Relaxed surfaces of KSrTiOsO6 (F-43m)

Miller indices refer to the conventional cell with roughly a = 7.9 Å. A slab's termination, or an adsorbate's site, needn't be the most stable one. Unless it was free, the lattice is the bulk crystal's, which may come from another functional.

A (100) slab (4 K, 24 O, 4 Os, 4 Sr and 4 Ti atoms, net moment 0.1 μB), relaxed in r2SCAN+U with the first 20 atoms held:
40
Lattice="5.5307 0 0 0 5.5307 0 0 0 29.2431" pbc="T T F"
O 0 0 11.688
K 2.765 0 11.694
Sr 0 2.765 11.694
O 2.765 2.765 11.699
Ti 0 0 13.647
O 1.387 1.387 13.647
O 4.144 1.387 13.647
Os 2.765 2.765 13.647
O 1.387 4.144 13.647
O 4.144 4.144 13.647
O 0 0 15.607
Sr 2.765 0 15.601
K 0 2.765 15.601
O 2.765 2.765 15.596
Os 0 0 17.555
O 1.378 1.378 17.555
O 4.152 1.378 17.555
Ti 2.765 2.765 17.555
O 1.378 4.152 17.555
O 4.152 4.152 17.555
K 0 2.765 7.639
O 0 0 7.779
O 2.765 2.765 7.778
Sr 2.765 0 7.974
Ti 2.765 2.765 9.584
Os 0 0 9.691
O 1.377 1.37 9.712
O 4.154 1.37 9.712
O 1.377 4.16 9.712
O 4.154 4.16 9.712
O 0 0 19.543
K 2.765 0 19.567
Sr 0 2.765 19.565
O 2.765 2.765 19.57
Ti 0 0 21.368
Os 2.765 2.765 21.416
O 1.368 1.408 21.522
O 4.163 1.408 21.522
O 1.368 4.123 21.522
O 4.163 4.123 21.522

A (211) slab (8 K, 48 O, 8 Os, 8 Sr and 8 Ti atoms, net moment 0.1 μB), relaxed in r2SCAN+U with the first 24 atoms held:
80
Lattice="5.5307 0 0 0 13.5439 0 0 0 28.3313" pbc="T T F"
O 1.378 3.385 12.567
O 4.152 3.385 12.567
O 1.387 10.149 12.572
O 4.144 10.149 12.572
Ti 2.765 2.252 13.368
O 0 5.634 13.363
Sr 2.765 5.638 13.368
Os 2.765 9.024 13.368
O 0 12.413 13.372
K 2.765 12.41 13.368
O 1.378 1.119 14.168
O 4.152 1.119 14.168
O 1.387 7.898 14.163
O 4.144 7.898 14.163
K 0 3.379 14.964
O 2.765 3.382 14.968
Ti 0 6.765 14.964
O 2.765 10.148 14.959
Sr 0 10.151 14.964
Os 0 13.537 14.964
O 1.387 5.632 15.764
O 4.144 5.632 15.764
O 1.378 12.412 15.759
O 4.152 12.412 15.759
O 5.487 3.157 7.444
O 4.819 9.804 7.378
K 5.497 12.348 8.191
Sr 0.035 5.347 8.472
O 2.527 5.524 8.643
Ti 5.523 2.114 8.807
Os 5.347 8.944 8.758
O 2.737 12.199 8.761
O 4.313 7.448 8.913
O 1.414 1.04 9.269
O 4.123 1.022 9.275
O 1.355 7.994 9.433
Ti 2.689 6.584 10.007
O 0.225 10.256 10.005
K 2.764 3.314 10.129
Os 2.758 13.453 10.113
O 0.003 3.367 10.175
Sr 2.721 10.187 10.306
O 4.136 5.605 10.949
O 1.353 5.652 11.022
O 1.358 12.445 11.035
O 4.158 12.396 11.002
O 2.775 1.158 11.75
Os 5.517 4.52 11.802
K 0.005 7.865 11.823
O 2.819 7.953 11.767
Ti 0 11.355 11.828
Sr 5.527 1.092 11.855
Sr 2.727 1.155 16.427
K 2.77 7.912 16.53
Ti 2.764 11.266 16.482
O 5.478 1.048 16.566
Os 2.78 4.474 16.551
O 5.52 7.88 16.569
O 1.386 3.355 17.256
O 1.412 10.151 17.337
O 4.108 3.301 17.372
O 4.148 10.198 17.377
Sr 0.018 5.712 18.033
O 2.791 5.546 18.221
Os 0.016 9.105 18.215
K 0.003 12.446 18.197
Ti 0.081 2.517 18.339
O 2.586 12.411 18.266
O 1.619 1.207 18.862
O 1.329 7.908 19.046
O 4.182 7.981 19.073
Os 3.014 0.195 19.548
Ti 2.777 6.866 19.549
O 4.313 1.392 19.646
O 0.142 3.728 19.555
O 0.091 10.232 19.679
Sr 2.803 10.269 19.654
K 2.798 3.626 20.49
O 3.412 12.444 20.69
O 2.795 6.144 21.062

A (110) slab (4 K, 24 O, 4 Os, 4 Sr and 4 Ti atoms), relaxed in r2SCAN+U:
40
Lattice="5.5307 0 0 0 7.8157 0 0 0 26.6124" pbc="T T F"
O 1.377 0.087 7.823
O 4.154 0.087 7.823
O 0 2.104 8.923
O 0 5.768 8.941
K 2.765 5.932 8.911
Os 0 7.802 8.942
Sr 2.765 1.683 9.221
Ti 0 3.924 9.399
O 1.425 3.918 10.463
O 4.105 3.918 10.463
O 1.358 7.787 10.481
O 4.173 7.787 10.481
K 0 1.91 11.921
O 2.765 1.963 11.879
Os 2.765 3.908 11.944
O 2.765 5.836 11.903
Ti 2.765 7.791 11.926
Sr 0 5.986 11.956
O 1.377 3.894 13.338
O 4.154 3.894 13.338
O 1.388 7.802 13.275
O 4.142 7.802 13.275
Os 0 0 14.669
O 0 1.928 14.71
Sr 2.765 2.078 14.656
Ti 0 3.883 14.687
K 2.765 5.818 14.692
O 0 5.871 14.733
O 1.34 0.01 16.15
O 4.191 0.01 16.15
O 1.407 3.879 16.132
O 4.123 3.879 16.132
Ti 2.765 0.016 17.213
Sr 0 5.59 17.391
O 2.765 1.86 17.671
K 0 2.023 17.7
Os 2.765 3.894 17.671
O 2.765 6.012 17.689
O 1.389 3.994 18.79
O 4.142 3.994 18.79

A (311) slab (10 K, 60 O, 10 Os, 10 Sr and 10 Ti atoms, net moment 0.9 μB), relaxed in r2SCAN+U with the first 38 atoms held:
100
Lattice="9.5746 0 0 -3.1851 10.5885 0 0 0 27.3506" pbc="T T F"
O 3.991 1.205 11.901
O 8.778 1.21 11.909
O 7.984 3.848 11.908
Sr 3.192 3.851 11.907
O 2.399 6.499 11.901
O 7.186 6.504 11.909
Sr 1.6 9.146 11.907
O 6.392 9.143 11.908
Os 0 2.889 12.496
Os -1.593 8.183 12.496
O 1.59 1.929 13.084
K 6.382 1.926 13.086
O 0.796 4.568 13.084
O 5.583 4.573 13.091
O -0.002 7.223 13.084
K 4.79 7.221 13.086
O -0.796 9.862 13.084
O 3.991 9.867 13.091
Ti 3.19 0.964 13.675
Ti 1.597 6.258 13.675
Sr 9.572 0.001 14.265
O -0.796 2.649 14.259
O 3.991 2.654 14.267
O 3.197 5.293 14.267
Sr 7.98 5.296 14.265
O -2.389 7.944 14.259
O 2.399 7.948 14.267
O 1.604 10.587 14.267
Os 4.787 4.333 14.854
Os 3.195 9.627 14.854
O 2.389 0.723 15.45
O 7.176 0.718 15.442
K 1.595 3.371 15.444
O 6.378 3.374 15.442
O 0.796 6.017 15.45
O 5.583 6.012 15.442
K 0.002 8.665 15.444
O 4.785 8.668 15.442
O 0.926 0.57 6.15
Os 0.617 0.555 7.815
O 0.389 2.493 8.063
K 4.88 4.378 8.133
K 3.349 9.686 8.167
O -0.79 7.239 8.318
O -1.721 9.623 8.397
O 5.732 1.764 8.502
O 4.181 7.037 8.451
Ti 1.725 3.344 9.138
Ti -0.037 8.567 9.065
O 8.945 0.271 9.203
O 2.338 5.063 9.327
Sr 6.5 7.49 9.431
O 3.228 2.445 9.474
O 1.68 7.838 9.5
O 0.866 10.399 9.491
Sr 7.89 2.502 9.624
O 7.074 4.969 9.576
Os 3.232 6.785 10.027
Os 4.842 1.414 10.066
K -0.026 5.783 10.608
O 6.417 0.446 10.711
O 0.816 3.153 10.683
O 4.711 5.72 10.711
O 4.076 8.454 10.675
K 1.657 0.453 10.819
O 5.529 3.084 10.791
O -0.764 8.445 10.773
Ti 6.363 4.802 11.212
Ti 4.755 10.091 11.399
Ti 6.43 7.707 15.891
Ti 7.943 2.412 16.1
Sr 3.011 6.671 16.426
O 0.029 1.429 16.573
O -0.777 4.136 16.578
O 2.437 9.26 16.617
O 3.959 4.232 16.655
O -1.707 6.759 16.696
O -2.465 9.33 16.668
Sr 4.946 1.519 16.919
Os 1.545 0.468 17.27
Os -0.046 5.761 17.328
O 7.363 2.241 17.77
O 2.272 2.182 17.876
O 1.502 4.798 17.912
O 0.716 7.421 17.886
O -0.085 10.003 17.899
K 6.368 4.721 18.039
K 4.755 10.207 18.013
Ti 3.247 3.753 18.313
Ti 1.613 9.276 18.305
O 5.531 7.487 18.66
Sr -0.061 2.854 18.762
Sr -1.613 8.193 18.799
O 5.515 0.103 18.872
O 0.73 0.23 18.935
O 4.615 2.971 18.92
O -0.888 5.495 18.948
Os 3.971 7.013 19.424
O 3.643 5.294 19.675
O 2.712 8.225 19.727

A (100) slab (16 K, 96 O, 16 Os, 16 Sr and 16 Ti atoms), relaxed in r2SCAN+U:
160
Lattice="7.8216 0 0 0 15.6431 0 0 0 31.2028" pbc="T T F"
K 1.922 1.772 7.511
K 5.881 13.808 7.597
O 4.111 0.192 7.735
O 7.599 0.16 7.764
O 0.118 3.823 7.77
O 3.809 3.836 7.773
Sr 5.83 2.021 7.922
Sr 1.961 5.565 7.942
O 1.894 7.796 9.236
Ti 3.855 15.611 9.45
Ti 7.798 3.857 9.54
O 5.829 11.71 9.525
O 1.931 0.041 9.627
O 0.028 5.946 9.561
O 3.867 5.944 9.571
O 3.942 13.597 9.555
O 7.762 13.62 9.587
Os 7.802 15.606 9.605
Os 3.917 3.915 9.656
O 5.863 3.921 9.668
O 3.848 9.75 9.675
O 0.043 9.799 9.661
O 7.796 1.931 9.766
O 3.914 1.982 9.777
O 1.957 3.922 9.781
O 5.877 7.811 9.796
Os 0.059 7.869 9.753
O 1.959 11.683 9.753
Os 3.92 11.7 9.789
O 5.854 15.586 9.79
Ti 4.021 7.853 9.86
Ti 0.044 11.736 9.869
Sr 1.957 1.929 11.562
K 5.857 1.937 11.645
Sr 5.92 5.785 11.624
O 0.112 7.861 11.593
O 3.957 11.731 11.627
K 1.972 13.719 11.606
Sr 5.833 13.797 11.638
O 3.972 3.997 11.676
O 7.78 3.978 11.698
K 1.95 5.842 11.669
O 3.799 7.838 11.651
K 5.884 9.792 11.676
O 7.761 11.754 11.676
O 0.043 15.568 11.668
O 3.863 15.587 11.707
Sr 1.969 9.816 11.761
Ti 0.009 0.004 13.541
Os 3.902 -0.001 13.592
O 0.006 1.964 13.598
O 3.908 1.953 13.603
Os 0.008 3.918 13.591
O 1.959 3.921 13.602
Ti 3.911 3.912 13.56
O 0.006 5.885 13.64
O 5.866 7.816 13.552
O 3.906 9.787 13.614
O 7.82 9.78 13.617
O 1.948 11.729 13.597
O 5.862 15.64 13.6
O 5.875 3.91 13.669
O 3.906 5.888 13.657
O 1.954 7.83 13.679
Os 3.913 7.829 13.675
O 5.861 11.726 13.677
Os 7.811 11.739 13.683
O 3.904 13.678 13.656
O 7.82 13.678 13.666
O 1.953 15.626 13.682
Ti 7.815 7.822 13.753
Ti 3.918 11.75 13.76
Sr 5.871 1.96 15.526
O 3.957 0.029 15.603
O 7.769 0.036 15.629
K 1.956 1.958 15.558
O 0.036 3.902 15.591
O 3.887 3.899 15.616
Sr 1.998 5.874 15.602
K 5.854 5.875 15.594
O 3.963 7.857 15.574
O 7.775 7.851 15.599
K 1.955 9.78 15.644
O 0.024 11.721 15.587
O 3.875 11.723 15.611
Sr 1.913 13.696 15.6
K 5.879 13.696 15.608
Sr 5.861 9.782 15.676
Ti 3.917 0.001 17.449
Ti 7.814 3.928 17.443
O 1.956 0.009 17.524
Os 7.819 0.007 17.528
Os 3.921 3.918 17.52
O 5.871 3.904 17.526
O 0.006 5.857 17.547
O 3.912 5.857 17.536
O 1.958 7.805 17.521
O 5.857 11.732 17.533
O 0.005 13.709 17.545
O 0.004 1.965 17.588
O 3.912 1.958 17.585
O 1.962 3.908 17.606
Os 0.008 7.82 17.61
O 5.87 7.819 17.602
O 0.003 9.774 17.599
O 3.905 9.786 17.605
Ti 0 11.733 17.643
O 1.952 11.743 17.6
Os 3.902 11.739 17.611
O 3.904 13.706 17.562
Ti 3.902 7.825 17.661
O 5.866 15.638 17.651
Sr 1.942 1.995 19.441
K 5.848 1.971 19.526
O 3.971 3.933 19.527
O 3.867 7.746 19.535
O 0.048 7.765 19.495
O 3.951 11.799 19.504
O 7.76 11.818 19.527
K 1.96 13.664 19.533
O 0.112 0.016 19.551
O 3.799 0.04 19.609
O 7.775 3.91 19.576
K 1.939 5.898 19.596
Sr 5.899 5.976 19.564
Sr 1.954 9.75 19.64
K 5.875 9.759 19.557
Sr 5.812 13.606 19.578
Ti 7.711 0.032 21.342
Ti 3.867 3.914 21.333
Os 3.852 0.048 21.449
O 1.952 3.862 21.449
Os 7.812 3.879 21.414
O 5.878 7.765 21.412
O 3.936 9.753 21.437
O 7.818 9.804 21.425
O 1.953 11.744 21.422
O 5.855 15.633 21.406
O 0.063 1.928 21.528
O 3.868 1.978 21.542
O 5.869 11.743 21.534
Os 7.815 11.737 21.547
O 3.971 5.799 21.616
O 7.791 5.776 21.647
Os 3.93 7.784 21.597
O 1.98 7.862 21.575
O 0.044 13.765 21.632
O 3.883 13.768 21.641
O 5.903 3.889 21.678
Ti 3.934 11.679 21.662
Ti 0.055 7.789 21.752
O 2.016 15.618 21.967
Sr 5.902 9.842 23.279
Sr 1.949 13.388 23.26
O 4.134 7.981 23.438
O 3.792 11.645 23.432
O 0.102 11.658 23.43
O 7.621 8.013 23.468
K 5.851 5.986 23.605
K 1.989 9.594 23.691
